Relaxed structures from a DFT study of Cu substituting for Al at the Σ9 (221)[1-10] symmetric tilt grain boundary in CsCl-type RuAl

They can include metastable forms and reference structures, such as a clean host or a free molecule. Learned potentials proposed many of the starting structures, and made any amorphous part.

A periodic cell (Al71CuRu72), relaxed in r2SCAN with the first 21 atoms held:
144
Lattice="6.328 6.328 0 -6.328 6.328 0 0 0 24.4298" pbc="T T T"
Al 0 2.816 0
Ru -2.109 4.213 0
Ru 2.109 4.213 0
Al -4.219 5.723 0
Al 0 5.723 0
Al 4.219 5.723 0
Al -2.109 9.144 0
Al 2.109 9.144 0
Ru 0 10.541 0
Ru -4.219 7.875 1.265
Ru 0 7.875 1.265
Ru 4.219 7.875 1.265
Al -2.109 6.27 1.67
Al 2.109 6.27 1.67
Al 0 12.598 1.67
Al -2.109 6.27 22.76
Al 2.109 6.27 22.76
Al 0 12.598 22.76
Ru -4.219 7.875 23.165
Ru 0 7.875 23.165
Ru 4.219 7.875 23.165
Ru -4.218 4.905 2.191
Ru 0.001 4.906 2.189
Ru 4.219 4.906 2.189
Al -2.108 3.621 2.654
Al 2.111 3.622 2.654
Al 0.002 9.949 2.654
Ru 0.002 2.117 2.941
Ru -2.108 8.444 2.941
Ru 2.111 8.444 2.944
Al -4.217 7.011 3.685
Al 0.001 7.011 3.683
Al 4.22 7.011 3.683
Ru -2.108 5.635 4.167
Ru 2.11 5.638 4.168
Ru 0 11.963 4.167
Al 0.001 4.191 4.648
Al -2.109 10.519 4.648
Al 2.11 10.517 4.653
Ru -2.108 2.815 5.095
Ru 2.11 2.818 5.097
Ru 0 9.143 5.095
Al 0.001 1.442 5.558
Al -2.109 7.769 5.558
Al 2.11 7.768 5.576
Ru -4.218 6.323 6.114
Ru 0.006 6.324 6.108
Ru 4.216 6.324 6.109
Al -2.108 4.877 6.666
Al 2.111 4.883 6.672
Al 0.001 11.205 6.666
Ru 0.004 3.505 7.129
Ru -2.11 9.833 7.129
Ru 2.111 9.83 7.138
Al -2.111 2.131 7.562
Al 2.111 2.13 7.569
Al 0.005 8.458 7.562
Ru -0.001 0.685 8.059
Ru -2.105 7.013 8.059
Ru 2.111 7.005 8.094
Al -4.217 5.644 8.535
Al 0.001 5.635 8.531
Al 4.221 5.634 8.532
Ru -2.101 4.201 9.298
Ru 2.11 4.222 9.322
Ru -0.006 10.528 9.299
Al -0.002 2.698 9.565
Al -2.105 9.026 9.565
Al 2.111 9.022 9.583
Ru 0.017 7.74 9.999
Ru 4.205 7.74 10
Ru -4.217 7.757 10.019
Al -0.005 0.062 10.551
Al -2.101 6.39 10.55
Cu 2.111 6.344 10.698
Ru -4.216 4.785 10.946
Ru 0.02 4.774 10.94
Ru 4.204 4.773 10.94
Ru -0.004 2.116 12.206
Al -2.098 3.535 12.235
Al -4.218 6.939 12.209
Al 0.039 6.945 12.191
Al 4.181 6.945 12.191
Ru -2.103 8.445 12.206
Ru 2.11 8.499 12.223
Al -0.008 9.863 12.239
Al 2.11 3.513 12.277
Ru -4.218 4.794 13.48
Ru 0.003 4.797 13.47
Ru 4.217 4.797 13.47
Al -0.005 0.07 13.872
Al -2.103 6.397 13.872
Al 2.11 6.394 13.879
Ru -4.218 7.767 14.394
Ru 0.001 7.758 14.388
Ru 4.219 7.759 14.388
Al -0.001 2.72 14.857
Al -2.108 9.048 14.857
Al 2.109 9.042 14.863
Ru -2.109 4.223 15.148
Ru 0 10.551 15.148
Ru 2.109 4.225 15.157
Al -4.218 5.658 15.891
Al -0.001 5.655 15.89
Al 4.22 5.656 15.89
Ru 0.001 0.703 16.37
Ru -2.109 7.031 16.37
Ru 2.11 7.028 16.375
Al -2.109 2.144 16.85
Al 0.001 8.472 16.85
Al 2.11 2.144 16.854
Ru 0 3.519 17.302
Ru -2.109 9.848 17.302
Ru 2.109 9.849 17.302
Al -2.109 4.89 17.763
Al 2.109 4.889 17.767
Al 0 11.218 17.763
Ru -4.218 6.335 18.319
Ru 0 6.335 18.317
Ru 4.219 6.336 18.317
Al 0 1.453 18.871
Al -2.109 7.781 18.87
Al 2.109 7.781 18.871
Ru -2.109 2.822 19.332
Ru 2.11 2.822 19.334
Ru 0 9.15 19.332
Al 0 4.197 19.781
Al -2.109 10.525 19.781
Al 2.109 10.525 19.781
Ru -2.11 5.641 20.262
Ru 2.109 5.641 20.263
Ru 0 11.969 20.262
Al -4.219 7.015 20.746
Al 0 7.016 20.745
Al 4.219 7.016 20.745
Ru 0 2.119 21.488
Ru -2.109 8.447 21.488
Ru 2.11 8.447 21.489
Al -2.109 3.624 21.775
Al 2.109 3.624 21.776
Al 0 9.951 21.775
Ru -4.218 4.907 22.239
Ru 0 4.908 22.239
Ru 4.219 4.907 22.239

A periodic cell (Al71CuRu72), relaxed in r2SCAN with the first 21 atoms held:
144
Lattice="6.328 6.328 0 -6.328 6.328 0 0 0 24.4298" pbc="T T T"
Al 0 2.816 0
Ru -2.109 4.213 0
Ru 2.109 4.213 0
Al -4.219 5.723 0
Al 0 5.723 0
Al 4.219 5.723 0
Al -2.109 9.144 0
Al 2.109 9.144 0
Ru 0 10.541 0
Ru -4.219 7.875 1.265
Ru 0 7.875 1.265
Ru 4.219 7.875 1.265
Al -2.109 6.27 1.67
Al 2.109 6.27 1.67
Al 0 12.598 1.67
Al -2.109 6.27 22.76
Al 2.109 6.27 22.76
Al 0 12.598 22.76
Ru -4.219 7.875 23.165
Ru 0 7.875 23.165
Ru 4.219 7.875 23.165
Ru -4.218 4.907 2.189
Ru 0 4.907 2.19
Ru 4.219 4.907 2.189
Al -2.108 3.623 2.653
Al 2.11 3.623 2.653
Al 0.001 9.952 2.653
Ru 0.001 2.117 2.942
Ru -2.108 8.447 2.94
Ru 2.11 8.446 2.94
Al -4.218 7.013 3.683
Al 0 7.013 3.683
Al 4.219 7.013 3.683
Ru -2.109 5.639 4.165
Ru 2.109 5.639 4.165
Ru 0 11.967 4.168
Al 0 4.193 4.647
Al -2.11 10.523 4.647
Al 2.109 10.523 4.647
Ru -2.11 2.818 5.094
Ru 2.109 2.818 5.094
Ru -0.001 9.149 5.093
Al 0 1.447 5.562
Al -2.109 7.777 5.556
Al 2.108 7.777 5.556
Ru -4.219 6.33 6.111
Ru 0 6.327 6.109
Ru 4.218 6.33 6.112
Al -2.109 4.881 6.664
Al 2.109 4.881 6.663
Al 0 11.212 6.671
Ru 0 3.511 7.13
Ru -2.109 9.842 7.126
Ru 2.11 9.842 7.126
Al -2.109 2.138 7.573
Al 2.109 2.138 7.573
Al 0 8.464 7.562
Ru 0 0.696 8.065
Ru -2.111 7.017 8.053
Ru 2.11 7.017 8.053
Al -4.224 5.648 8.539
Al 0 5.642 8.533
Al 4.223 5.647 8.539
Ru -2.117 4.219 9.289
Ru 2.115 4.22 9.288
Ru 0 10.527 9.297
Al -0.001 2.718 9.575
Al -2.108 9.033 9.558
Al 2.106 9.032 9.558
Ru -0.001 7.744 10.01
Ru -4.222 7.758 10.031
Ru 4.22 7.758 10.03
Al 0 0.046 10.567
Al -2.109 6.4 10.554
Al 2.108 6.4 10.553
Ru -4.205 4.78 10.954
Ru 0 4.805 10.956
Ru 4.207 4.781 10.954
Ru -0.001 2.109 12.216
Al -2.093 3.521 12.207
Al 2.092 3.521 12.199
Al -4.202 6.947 12.216
Al 4.2 6.947 12.215
Al -0.001 6.986 12.214
Ru -2.096 8.494 12.214
Ru 2.093 8.494 12.215
Cu -0.002 9.995 12.255
Ru -4.197 4.784 13.477
Ru 0 4.804 13.474
Ru 4.194 4.784 13.477
Al -0.001 0.043 13.864
Al -2.107 6.404 13.877
Al 2.105 6.404 13.877
Ru -0.001 7.749 14.417
Ru -4.221 7.76 14.4
Ru 4.219 7.76 14.4
Al -0.001 2.717 14.857
Al -2.106 9.035 14.871
Al 2.105 9.035 14.871
Ru -2.115 4.221 15.139
Ru 2.113 4.221 15.14
Ru -0.001 10.53 15.137
Al -4.224 5.649 15.893
Al -0.001 5.644 15.897
Al 4.223 5.649 15.892
Ru -0.001 0.697 16.366
Ru -2.111 7.02 16.377
Ru 2.11 7.019 16.377
Al -2.109 2.139 16.857
Al 2.108 2.14 16.858
Al -0.001 8.466 16.867
Ru -0.001 3.514 17.301
Ru -2.11 9.844 17.304
Ru 2.109 9.844 17.304
Al -2.109 4.882 17.766
Al 2.108 4.882 17.766
Al 0 11.214 17.761
Ru -4.218 6.331 18.319
Ru -0.001 6.328 18.321
Ru 4.217 6.33 18.319
Al 0 1.448 18.868
Al -2.109 7.778 18.874
Al 2.108 7.778 18.875
Ru -2.11 2.818 19.335
Ru 2.109 2.818 19.336
Ru 0 9.149 19.336
Al -0.001 4.192 19.783
Al -2.11 10.522 19.783
Al 2.109 10.522 19.783
Ru -2.11 5.638 20.264
Ru 2.108 5.638 20.264
Ru -0.001 11.967 20.262
Al -4.219 7.013 20.747
Al -0.001 7.013 20.747
Al 4.218 7.013 20.746
Ru -0.001 2.117 21.489
Ru -2.109 8.446 21.491
Ru 2.109 8.446 21.491
Al -2.11 3.623 21.776
Al 2.109 3.623 21.776
Al -0.001 9.952 21.776
Ru -4.219 4.906 22.24
Ru 0 4.906 22.24
Ru 4.218 4.907 22.24

A periodic cell (Al71CuRu72), relaxed in r2SCAN with the first 21 atoms held:
144
Lattice="6.328 6.328 0 -6.328 6.328 0 0 0 24.4298" pbc="T T T"
Al 0 2.816 0
Ru -2.109 4.213 0
Ru 2.109 4.213 0
Al -4.219 5.723 0
Al 0 5.723 0
Al 4.219 5.723 0
Al -2.109 9.144 0
Al 2.109 9.144 0
Ru 0 10.541 0
Ru -4.219 7.875 1.265
Ru 0 7.875 1.265
Ru 4.219 7.875 1.265
Al -2.109 6.27 1.67
Al 2.109 6.27 1.67
Al 0 12.598 1.67
Al -2.109 6.27 22.76
Al 2.109 6.27 22.76
Al 0 12.598 22.76
Ru -4.219 7.875 23.165
Ru 0 7.875 23.165
Ru 4.219 7.875 23.165
Ru -4.217 4.907 2.19
Ru 0.001 4.907 2.189
Ru 4.218 4.907 2.189
Al -2.108 3.623 2.654
Al 2.109 3.623 2.654
Al 0.001 9.952 2.651
Ru 0.001 2.118 2.941
Ru -2.109 8.446 2.94
Ru 2.111 8.446 2.941
Al -4.218 7.013 3.685
Al 0 7.013 3.682
Al 4.219 7.013 3.685
Ru -2.109 5.639 4.167
Ru 2.109 5.639 4.167
Ru 0 11.967 4.165
Al 0 4.191 4.645
Al -2.11 10.524 4.649
Al 2.109 10.524 4.649
Ru -2.11 2.819 5.096
Ru 2.109 2.819 5.096
Ru -0.001 9.147 5.091
Al 0 1.446 5.558
Al -2.109 7.775 5.562
Al 2.108 7.775 5.562
Ru -4.215 6.331 6.114
Ru 0 6.325 6.107
Ru 4.214 6.331 6.114
Al -2.108 4.885 6.667
Al 2.108 4.885 6.667
Al 0 11.21 6.659
Ru 0 3.514 7.127
Ru -2.112 9.841 7.128
Ru 2.113 9.841 7.128
Al -2.11 2.136 7.576
Al 2.11 2.136 7.576
Al 0 8.46 7.555
Ru 0 0.685 8.054
Ru -2.101 7.021 8.069
Ru 2.101 7.02 8.069
Al -4.217 5.643 8.539
Al 4.216 5.643 8.538
Al -0.001 5.656 8.541
Ru -2.091 4.217 9.29
Ru 2.089 4.217 9.293
Ru -0.002 10.52 9.269
Al -0.001 2.69 9.556
Al -2.127 9.042 9.563
Al 2.125 9.043 9.563
Ru -4.217 7.742 10.03
Ru 4.216 7.742 10.03
Ru -0.001 7.807 10.048
Al 0 0.042 10.544
Al -2.077 6.397 10.574
Al 2.076 6.399 10.574
Ru 0.002 4.746 10.989
Ru -4.208 4.786 10.953
Ru 4.21 4.786 10.952
Ru -0.001 2.103 12.216
Al -2.128 3.477 12.203
Al 2.126 3.477 12.216
Al -4.217 6.934 12.215
Cu 0 6.864 12.217
Al 4.213 6.935 12.215
Ru -2.098 8.457 12.215
Ru 2.095 8.458 12.217
Al -0.002 9.856 12.209
Ru -0.003 4.743 13.442
Ru -4.21 4.785 13.479
Ru 4.209 4.787 13.477
Al -0.001 0.044 13.885
Al -2.077 6.401 13.856
Al 2.075 6.399 13.857
Ru -4.217 7.742 14.401
Ru 4.216 7.743 14.4
Ru -0.001 7.812 14.385
Al 0 2.688 14.876
Al -2.129 9.044 14.867
Al 2.127 9.043 14.869
Ru -2.09 4.219 15.135
Ru 2.088 4.218 15.137
Ru 0 10.521 15.158
Al -4.217 5.643 15.892
Al 4.215 5.643 15.892
Al 0 5.658 15.889
Ru 0 0.684 16.377
Ru -2.101 7.022 16.361
Ru 2.101 7.022 16.362
Al -2.11 2.137 16.854
Al 2.109 2.137 16.854
Al -0.001 8.461 16.876
Ru -0.001 3.515 17.302
Ru -2.113 9.843 17.302
Ru 2.112 9.843 17.303
Al -2.108 4.885 17.762
Al 2.108 4.885 17.762
Al 0 11.209 17.771
Ru -4.215 6.331 18.316
Ru 0 6.324 18.323
Ru 4.214 6.331 18.316
Al 0 1.447 18.873
Al -2.108 7.775 18.868
Al 2.108 7.775 18.868
Ru -2.11 2.818 19.333
Ru 2.11 2.818 19.333
Ru 0 9.146 19.339
Al 0 4.19 19.785
Al -2.11 10.523 19.781
Al 2.109 10.523 19.782
Ru -2.109 5.638 20.263
Ru 2.108 5.638 20.263
Ru -0.001 11.966 20.264
Al -4.219 7.013 20.745
Al 0 7.013 20.748
Al 4.218 7.013 20.745
Ru 0 2.117 21.489
Ru -2.11 8.446 21.49
Ru 2.11 8.446 21.49
Al -2.108 3.622 21.775
Al 2.108 3.623 21.775
Al 0 9.952 21.778
Ru -4.218 4.906 22.24
Ru 0 4.906 22.241
Ru 4.218 4.906 22.24

A periodic cell (Al71CuRu72), relaxed in r2SCAN with the first 21 atoms held:
144
Lattice="6.328 6.328 0 -6.328 6.328 0 0 0 24.4298" pbc="T T T"
Al 0 2.816 0
Ru -2.109 4.213 0
Ru 2.109 4.213 0
Al -4.219 5.723 0
Al 0 5.723 0
Al 4.219 5.723 0
Al -2.109 9.144 0
Al 2.109 9.144 0
Ru 0 10.541 0
Ru -4.219 7.875 1.265
Ru 0 7.875 1.265
Ru 4.219 7.875 1.265
Al -2.109 6.27 1.67
Al 2.109 6.27 1.67
Al 0 12.598 1.67
Al -2.109 6.27 22.76
Al 2.109 6.27 22.76
Al 0 12.598 22.76
Ru -4.219 7.875 23.165
Ru 0 7.875 23.165
Ru 4.219 7.875 23.165
Ru -4.218 4.907 2.189
Ru 0.001 4.907 2.189
Ru 4.218 4.907 2.189
Al -2.107 3.624 2.651
Al 2.11 3.621 2.653
Al 0.001 9.952 2.65
Ru 0 2.117 2.942
Ru -2.107 8.445 2.942
Ru 2.111 8.448 2.938
Al -4.218 7.009 3.687
Al 0.001 7.012 3.684
Al 4.219 7.012 3.684
Ru -2.105 5.637 4.167
Ru 2.11 5.635 4.163
Ru -0.003 11.965 4.167
Al 0.002 4.188 4.646
Al -2.11 10.517 4.647
Al 2.11 10.524 4.645
Ru -2.112 2.821 5.09
Ru 2.11 2.814 5.096
Ru 0.003 9.149 5.09
Al 2.11 7.773 5.548
Al 0 1.445 5.561
Al -2.108 7.773 5.561
Ru -4.218 6.32 6.117
Ru 0.006 6.324 6.11
Ru 4.214 6.324 6.111
Al -2.11 4.878 6.666
Al 2.11 4.878 6.663
Al 0.002 11.205 6.666
Ru 0.003 3.51 7.129
Ru -2.11 9.838 7.129
Ru 2.11 9.826 7.135
Al -2.101 2.134 7.561
Al 2.11 2.13 7.571
Al -0.007 8.462 7.561
Ru 2.11 7.042 8.05
Ru 0.001 0.681 8.061
Ru -2.109 7.01 8.061
Al -4.218 5.626 8.545
Al 0.007 5.65 8.532
Al 4.213 5.65 8.533
Ru -2.114 4.19 9.3
Ru 2.109 4.218 9.274
Ru 0.005 10.518 9.3
Al 0.014 2.702 9.562
Al -2.123 9.031 9.562
Cu 2.11 9.069 9.57
Ru -4.218 7.746 10.027
Ru 0.008 7.773 10.013
Ru 4.211 7.773 10.014
Al 0.004 0.054 10.549
Al -2.112 6.382 10.549
Al 2.11 6.412 10.528
Ru -0.016 4.788 10.939
Ru 4.24 4.788 10.939
Ru -4.216 4.76 10.96
Ru -0.002 2.12 12.206
Al 2.11 3.522 12.157
Al 0.001 6.942 12.201
Al 4.217 6.942 12.202
Al -4.219 6.951 12.215
Ru -2.108 8.448 12.205
Ru 2.109 8.446 12.22
Al -2.108 3.516 12.271
Al -0.001 9.844 12.272
Ru -4.219 4.808 13.468
Ru 0.015 4.791 13.474
Ru 4.203 4.791 13.474
Al -0.006 0.066 13.883
Al -2.104 6.394 13.883
Al 2.109 6.402 13.877
Ru -4.219 7.758 14.403
Ru 0.001 7.758 14.395
Ru 4.217 7.759 14.395
Al -0.004 2.714 14.861
Al -2.105 9.042 14.861
Al 2.109 9.049 14.856
Ru 2.109 4.218 15.143
Ru -2.111 4.222 15.153
Ru 0 10.55 15.153
Al -4.219 5.651 15.896
Al -0.001 5.652 15.891
Al 4.22 5.652 15.891
Ru 0 0.701 16.376
Ru -2.109 7.029 16.377
Ru 2.109 7.029 16.374
Al -2.109 2.144 16.854
Al 2.109 2.144 16.859
Al 0 8.472 16.853
Ru -0.001 3.519 17.304
Ru -2.11 9.847 17.304
Ru 2.109 9.845 17.304
Al -2.11 4.888 17.766
Al 2.109 4.888 17.764
Al 0 11.216 17.767
Ru -4.219 6.334 18.321
Ru 0 6.334 18.318
Ru 4.217 6.334 18.318
Al 0 1.452 18.874
Al -2.11 7.78 18.874
Al 2.109 7.78 18.873
Ru -2.109 2.821 19.335
Ru 2.109 2.822 19.335
Ru -0.001 9.149 19.335
Al 0 4.197 19.782
Al -2.11 10.525 19.782
Al 2.109 10.524 19.782
Ru -2.11 5.64 20.264
Ru 2.109 5.64 20.263
Ru -0.001 11.968 20.264
Al -4.219 7.015 20.747
Al 0 7.014 20.747
Al 4.218 7.015 20.747
Ru 0 2.119 21.489
Ru -2.11 8.447 21.49
Ru 2.109 8.447 21.49
Al -2.109 3.623 21.776
Al 2.109 3.624 21.777
Al -0.001 9.952 21.776
Ru -4.219 4.907 22.24
Ru 0 4.907 22.24
Ru 4.218 4.907 22.24

A slab (Al71CuRu72, net moment 8.3 μB), relaxed in r2SCAN with the first 21 atoms held:
144
Lattice="6.328 6.328 0 -6.328 6.328 0 0 0 36.23" pbc="T T F"
Al -2.109 6.254 15.664
Al 2.109 6.254 15.664
Al 0 12.582 15.664
Ru -4.219 7.867 16.067
Ru 0 7.867 16.067
Ru 4.219 7.867 16.067
Ru -2.109 4.2 17.331
Ru 2.109 4.2 17.331
Al -4.219 5.71 17.33
Al 0 5.71 17.33
Al 4.219 5.71 17.33
Ru 0 10.528 17.331
Al 0 2.807 17.37
Al -2.109 9.135 17.37
Al 2.109 9.135 17.37
Ru -4.219 7.859 18.601
Ru 0 7.859 18.601
Ru 4.219 7.859 18.601
Al -2.109 6.256 18.995
Al 2.109 6.256 18.995
Al 0 12.584 18.995
Ru -4.219 4.965 6.489
Ru 0 4.965 6.489
Ru 4.219 4.965 6.489
Al 0 0.103 6.807
Al -2.109 6.431 6.807
Al 2.109 6.431 6.808
Ru -4.218 7.698 7.259
Ru 0 7.698 7.259
Ru 4.219 7.698 7.259
Al 0 2.719 7.773
Al -2.11 9.047 7.773
Al 2.109 9.047 7.773
Ru -2.11 4.198 8.023
Ru 2.109 4.197 8.022
Ru 0 10.525 8.022
Al -4.218 5.649 8.838
Al 0 5.649 8.838
Al 4.219 5.649 8.838
Ru 0 0.683 9.279
Ru -2.109 7.011 9.279
Ru 2.11 7.011 9.279
Al -2.109 2.109 9.739
Al 2.11 2.109 9.739
Al 0 8.437 9.739
Ru 0 3.494 10.201
Ru -2.109 9.822 10.201
Ru 2.109 9.822 10.201
Al -2.109 4.873 10.67
Al 2.11 4.873 10.67
Al 0.001 11.201 10.669
Ru -4.218 6.318 11.229
Ru 0.001 6.318 11.229
Ru 4.22 6.319 11.229
Al 0.001 1.435 11.774
Al -2.109 7.763 11.774
Al 2.11 7.763 11.774
Ru -2.109 2.812 12.232
Ru 2.11 2.812 12.232
Ru 0 9.14 12.232
Al 0 4.18 12.684
Al -2.109 10.508 12.684
Al 2.109 10.508 12.684
Ru -2.11 5.631 13.167
Ru 2.109 5.631 13.167
Ru 0 11.959 13.167
Al -4.218 7.009 13.649
Al 0 7.009 13.649
Al 4.219 7.009 13.649
Ru 0.001 2.109 14.4
Ru -2.108 8.438 14.4
Ru 2.111 8.438 14.4
Al -2.108 3.612 14.674
Al 2.11 3.612 14.674
Al 0.001 9.94 14.674
Ru -4.218 4.896 15.14
Ru 0.001 4.896 15.14
Ru 4.219 4.896 15.14
Ru -4.219 4.89 19.517
Ru 0 4.891 19.518
Ru 4.218 4.89 19.517
Al -2.109 3.608 19.981
Al 2.109 3.608 19.981
Al -0.001 9.935 19.985
Ru -0.001 2.097 20.278
Ru -2.11 8.425 20.278
Ru 2.108 8.425 20.278
Al -4.219 6.988 21.03
Al -0.001 6.989 21.029
Al 4.217 6.988 21.03
Ru -2.11 5.624 21.488
Ru 2.107 5.624 21.488
Ru -0.002 11.952 21.49
Al -0.001 4.187 21.972
Al -2.11 10.516 21.974
Al 2.107 10.517 21.974
Ru -2.111 2.798 22.418
Ru 2.108 2.798 22.419
Ru -0.001 9.124 22.425
Al -0.001 1.427 22.9
Al -2.111 7.754 22.899
Al 2.108 7.754 22.899
Ru -4.218 6.321 23.479
Ru -0.002 6.322 23.477
Ru 4.215 6.321 23.479
Al -2.111 4.884 23.951
Al 2.108 4.884 23.951
Al -0.001 11.209 23.955
Ru -0.001 3.51 24.442
Ru -2.11 9.834 24.441
Ru 2.108 9.834 24.441
Al -2.11 2.123 24.908
Al 2.107 2.123 24.908
Al -0.001 8.442 24.931
Ru -0.001 0.676 25.411
Ru -2.106 7.009 25.415
Ru 2.104 7.009 25.416
Al -4.22 5.582 25.974
Al -0.001 5.598 25.971
Al 4.217 5.582 25.974
Ru -2.106 4.217 26.441
Ru 2.103 4.217 26.441
Ru -0.002 10.535 26.45
Al -0.002 2.794 26.899
Al -2.115 9.116 26.89
Al 2.111 9.116 26.89
Ru -4.228 7.711 27.345
Ru 4.224 7.712 27.345
Ru -0.002 7.703 27.424
Al -2.115 6.324 27.908
Al 2.112 6.324 27.909
Al -0.002 12.644 27.901
Ru -4.21 4.889 28.499
Ru -0.002 4.897 28.484
Ru 4.206 4.889 28.499
Al -2.105 3.471 28.865
Al 2.103 3.471 28.865
Al -0.003 9.812 28.888
Ru -2.115 8.454 29.334
Ru 2.112 8.456 29.334
Ru -0.001 2.101 29.355
Al -4.205 7.103 29.719
Al 4.201 7.103 29.719
Cu -0.001 7.093 29.822

A slab (Al71CuRu72, net moment 8.7 μB), relaxed in r2SCAN with the first 21 atoms held:
144
Lattice="6.328 6.328 0 -6.328 6.328 0 0 0 36.23" pbc="T T F"
Al -2.109 6.254 15.664
Al 2.109 6.254 15.664
Al 0 12.582 15.664
Ru -4.219 7.867 16.067
Ru 0 7.867 16.067
Ru 4.219 7.867 16.067
Ru -2.109 4.2 17.331
Ru 2.109 4.2 17.331
Al -4.219 5.71 17.33
Al 0 5.71 17.33
Al 4.219 5.71 17.33
Ru 0 10.528 17.331
Al 0 2.807 17.37
Al -2.109 9.135 17.37
Al 2.109 9.135 17.37
Ru -4.219 7.859 18.601
Ru 0 7.859 18.601
Ru 4.219 7.859 18.601
Al -2.109 6.256 18.995
Al 2.109 6.256 18.995
Al 0 12.584 18.995
Ru -4.222 4.92 6.495
Ru 0.032 5.047 6.501
Ru 4.18 5.046 6.501
Al 0.036 0.087 6.823
Al -2.15 6.416 6.822
Cu 2.107 6.474 6.758
Ru -4.221 7.726 7.269
Ru -0.038 7.652 7.283
Ru 4.251 7.651 7.283
Al 2.107 8.985 7.732
Al -0.011 2.75 7.751
Al -2.103 9.078 7.752
Ru -2.133 4.182 8.026
Ru 2.107 4.226 7.991
Ru 0.019 10.51 8.026
Al -4.221 5.661 8.835
Al -0.021 5.626 8.865
Al 4.237 5.626 8.865
Ru 0.001 0.693 9.281
Ru -2.114 7.02 9.281
Ru 2.108 6.992 9.26
Al 2.108 2.118 9.734
Al 0.001 8.434 9.743
Al 4.214 8.434 9.743
Ru -0.004 3.486 10.204
Ru -2.108 9.814 10.205
Ru 2.108 9.815 10.185
Al -2.116 4.872 10.667
Al 2.108 4.869 10.668
Al 0.004 11.2 10.666
Ru -4.219 6.318 11.228
Ru 0.004 6.319 11.233
Ru 4.213 6.32 11.233
Al 0 1.431 11.778
Al -2.111 7.758 11.778
Al 2.108 7.763 11.762
Ru -2.109 2.812 12.232
Ru 2.108 2.811 12.23
Ru -0.002 9.14 12.231
Al 0.001 4.179 12.686
Al -2.112 10.507 12.686
Al 2.108 10.505 12.676
Ru -2.109 5.628 13.166
Ru 2.108 5.632 13.166
Ru -0.003 11.956 13.166
Al -4.219 7.008 13.649
Al 0 7.009 13.652
Al 4.218 7.009 13.652
Ru 0 2.108 14.399
Ru -2.109 8.436 14.399
Ru 2.11 8.437 14.398
Al -2.109 3.611 14.674
Al 2.11 3.612 14.673
Al 0 9.939 14.674
Ru -4.219 4.896 15.138
Ru 0 4.895 15.141
Ru 4.218 4.896 15.141
Ru -4.219 4.89 19.518
Ru 0 4.89 19.518
Ru 4.219 4.89 19.518
Al -2.109 3.607 19.982
Al 2.109 3.608 19.982
Al 0 9.935 19.982
Ru 0 2.097 20.278
Ru -2.11 8.425 20.278
Ru 2.109 8.425 20.278
Al -4.219 6.988 21.029
Al 0 6.988 21.029
Al 4.218 6.988 21.029
Ru -2.11 5.624 21.489
Ru 2.109 5.624 21.489
Ru -0.001 11.951 21.489
Al 0 4.188 21.975
Al -2.11 10.516 21.975
Al 2.109 10.516 21.975
Ru -2.109 2.798 22.42
Ru 2.109 2.798 22.42
Ru 0 9.126 22.42
Al 0 1.427 22.899
Al -2.11 7.755 22.899
Al 2.109 7.755 22.899
Ru -4.219 6.321 23.477
Ru -0.001 6.321 23.477
Ru 4.218 6.321 23.477
Al -2.109 4.882 23.955
Al 2.109 4.882 23.955
Al 0 11.21 23.955
Ru 0 3.507 24.443
Ru -2.109 9.835 24.443
Ru 2.109 9.835 24.443
Al -2.109 2.122 24.914
Al 2.11 2.122 24.914
Al 0 8.45 24.914
Ru 0.001 0.68 25.411
Ru -2.109 7.008 25.411
Ru 2.11 7.008 25.41
Al -4.218 5.586 25.973
Al 0 5.586 25.973
Al 4.219 5.586 25.973
Ru -2.109 4.217 26.447
Ru 2.109 4.216 26.447
Ru 0 10.544 26.447
Al 0 2.788 26.903
Al -2.109 9.116 26.903
Al 2.109 9.115 26.903
Ru -4.219 7.711 27.359
Ru 0 7.711 27.359
Ru 4.219 7.711 27.359
Al 0 0 27.901
Al -2.11 6.328 27.901
Al 2.109 6.328 27.901
Ru -4.219 4.895 28.494
Ru 0 4.895 28.494
Ru 4.218 4.895 28.494
Al -2.109 3.473 28.87
Al 2.109 3.473 28.87
Al 0 9.801 28.87
Ru 0 2.109 29.372
Ru -2.109 8.437 29.372
Ru 2.11 8.437 29.372
Al -4.219 7.091 29.735
Al 0 7.091 29.735
Al 4.218 7.091 29.735
